Relaxed surfaces of HoAuIn (P-62m)

Miller indices refer to the conventional cell with roughly a = 7.7 Å, c = 3.9 Å. A slab's termination, or an adsorbate's site, needn't be the most stable one. Unless it was free, the lattice is the bulk crystal's, which may come from another functional.

A (11-21) slab (9 Au, 9 Ho and 9 In atoms), relaxed in RPBE with the first 9 atoms held:
27
Lattice="8.8121 0 0 -1.7155 8.6435 0 0 0 22.3293" pbc="T T F"
Au 6.2 0.396 10.466
Au -0.819 6.158 10.466
Ho 6.414 3.489 10.738
Ho 2.174 6.971 10.738
In 3.613 1.578 11.201
In 0.845 3.852 11.201
Ho 0.38 0.463 11.32
In 5.407 6.586 11.791
Au 3.587 4.369 11.864
Au 6.302 3.916 7.882
Au 2.615 6.944 7.882
Ho 4.626 1.257 8.145
In 7.905 1.443 8.124
Ho 0.332 4.782 8.145
In -0.124 8.034 8.124
Ho 5.611 6.834 8.604
In 3.536 4.306 8.783
Au 1.747 2.127 8.987
Au 7.905 2.505 13.24
Au 0.918 8.241 13.24
Ho 5.652 0.439 13.524
Ho -0.67 5.63 13.524
Ho 2.12 2.582 13.898
In 5.293 3.635 14.267
In 2.535 5.9 14.267
In 0.049 0.06 14.649
Au 5.356 6.524 14.623

A (11-21) slab (9 Au, 9 Ho and 9 In atoms), relaxed in RPBE with the first 15 atoms held:
27
Lattice="8.8121 0 0 -1.7155 8.6435 0 0 0 22.3293" pbc="T T F"
Au 6.302 3.916 6.632
Au 2.615 6.944 6.632
Ho 4.626 1.257 6.895
In 7.905 1.443 6.874
Ho 0.332 4.782 6.895
In -0.124 8.034 6.874
Ho 5.611 6.834 7.354
In 3.536 4.306 7.533
Au 1.747 2.127 7.737
Au 6.2 0.396 9.216
Au -0.819 6.158 9.216
Ho 6.414 3.489 9.488
Ho 2.174 6.971 9.488
In 3.613 1.578 9.951
In 0.845 3.852 9.951
Ho 0.386 0.47 9.972
Au 3.601 4.386 10.471
In 5.384 6.558 10.552
Au 7.898 2.49 11.964
Au 0.905 8.232 11.964
Ho 5.644 0.432 12.264
Ho -0.675 5.62 12.264
Ho 2.117 2.578 12.615
In 5.269 3.636 12.95
In 2.541 5.876 12.95
In 0.048 0.059 13.346
Au 5.354 6.522 13.371

A (11-21) slab (9 Au, 9 Ho and 9 In atoms), relaxed in RPBE with the first 14 atoms held:
27
Lattice="8.8121 0 0 -1.7155 8.6435 0 0 0 22.3293" pbc="T T F"
In 0.049 0.06 6.43
Au 5.356 6.524 6.456
In 5.293 3.635 6.812
In 2.535 5.9 6.812
Ho 2.12 2.582 7.181
Ho 5.652 0.439 7.556
Ho -0.67 5.63 7.556
Au 7.905 2.505 7.839
Au 0.918 8.241 7.839
Au 3.587 4.369 9.216
In 5.407 6.586 9.288
Ho 0.38 0.463 9.759
In 3.613 1.578 9.878
In 0.845 3.852 9.878
Ho 6.395 3.481 10.281
Ho 2.17 6.95 10.281
Au 6.221 0.408 10.573
Au -0.81 6.181 10.573
Au 1.746 2.126 12.087
In 3.534 4.305 12.285
Ho 5.611 6.834 12.462
Ho 4.638 1.254 12.91
In 7.902 1.445 12.935
Ho 0.327 4.794 12.91
In -0.121 8.032 12.935
Au 6.301 3.911 13.155
Au 2.61 6.942 13.155

A (11-21) slab with H added as an adsorbate (9 Au, 1 H, 9 Ho and 9 In atoms), relaxed in RPBE with the first 14 atoms held:
28
Lattice="8.8121 0 0 -1.7155 8.6435 0 0 0 22.3293" pbc="T T F"
In 0.049 0.06 6.43
Au 5.356 6.524 6.456
In 5.293 3.635 6.812
In 2.535 5.9 6.812
Ho 2.12 2.582 7.181
Ho 5.652 0.439 7.556
Ho -0.67 5.63 7.556
Au 7.905 2.505 7.839
Au 0.918 8.241 7.839
Au 3.587 4.369 9.216
In 5.407 6.586 9.288
Ho 0.38 0.463 9.759
In 3.613 1.578 9.878
In 0.845 3.852 9.878
Ho 6.391 3.48 10.265
Ho 2.199 6.948 10.268
Au -0.791 6.194 10.526
Au 6.244 0.404 10.555
Au 1.755 2.204 12.091
In 3.55 4.344 12.311
Ho 5.727 6.806 12.527
Ho 4.69 1.285 12.89
In 7.916 1.466 12.899
Ho 0.27 4.866 12.916
In -0.013 8.114 12.857
Au 2.668 6.963 13.126
Au 6.265 3.845 13.217
H 7.061 5.431 13.922

A (11-21) slab with H added as an adsorbate (9 Au, 1 H, 9 Ho and 9 In atoms), relaxed in RPBE with the first 15 atoms held:
28
Lattice="8.8121 0 0 -1.7155 8.6435 0 0 0 22.3293" pbc="T T F"
Au 6.302 3.916 6.632
Au 2.615 6.944 6.632
Ho 4.626 1.257 6.895
In 7.905 1.443 6.874
Ho 0.332 4.782 6.895
In -0.124 8.034 6.874
Ho 5.611 6.834 7.354
In 3.536 4.306 7.533
Au 1.747 2.127 7.737
Au 6.2 0.396 9.216
Au -0.819 6.158 9.216
Ho 6.414 3.489 9.488
Ho 2.174 6.971 9.488
In 3.613 1.578 9.951
In 0.845 3.852 9.951
Ho 0.403 0.459 9.975
Au 3.588 4.4 10.517
In 5.431 6.559 10.572
Au 7.9 2.452 11.939
Au 0.93 8.242 11.979
Ho 5.676 0.47 12.259
Ho -0.582 5.564 12.299
Ho 2.101 2.632 12.63
In 2.755 6.051 12.865
In 5.284 3.668 12.981
In 0.116 0.077 13.384
H 1.18 4.577 13.36
Au 5.528 6.514 13.413

A (11-21) slab with H added as an adsorbate (9 Au, 1 H, 9 Ho and 9 In atoms), relaxed in RPBE with the first 14 atoms held:
28
Lattice="8.8121 0 0 -1.7155 8.6435 0 0 0 22.3293" pbc="T T F"
In 0.049 0.06 6.43
Au 5.356 6.524 6.456
In 5.293 3.635 6.812
In 2.535 5.9 6.812
Ho 2.12 2.582 7.181
Ho 5.652 0.439 7.556
Ho -0.67 5.63 7.556
Au 7.905 2.505 7.839
Au 0.918 8.241 7.839
Au 3.587 4.369 9.216
In 5.407 6.586 9.288
Ho 0.38 0.463 9.759
In 3.613 1.578 9.878
In 0.845 3.852 9.878
Ho 6.387 3.49 10.278
Ho 2.18 6.944 10.278
Au 6.215 0.407 10.593
Au -0.811 6.175 10.593
Au 1.705 2.077 12.096
In 3.509 4.273 12.275
Ho 5.613 6.837 12.497
Ho 4.57 1.236 12.925
In 7.842 1.505 12.894
Ho 0.322 4.723 12.925
In -0.05 7.985 12.894
Au 6.258 3.927 13.166
Au 2.634 6.903 13.166
H 6.757 8.23 13.745
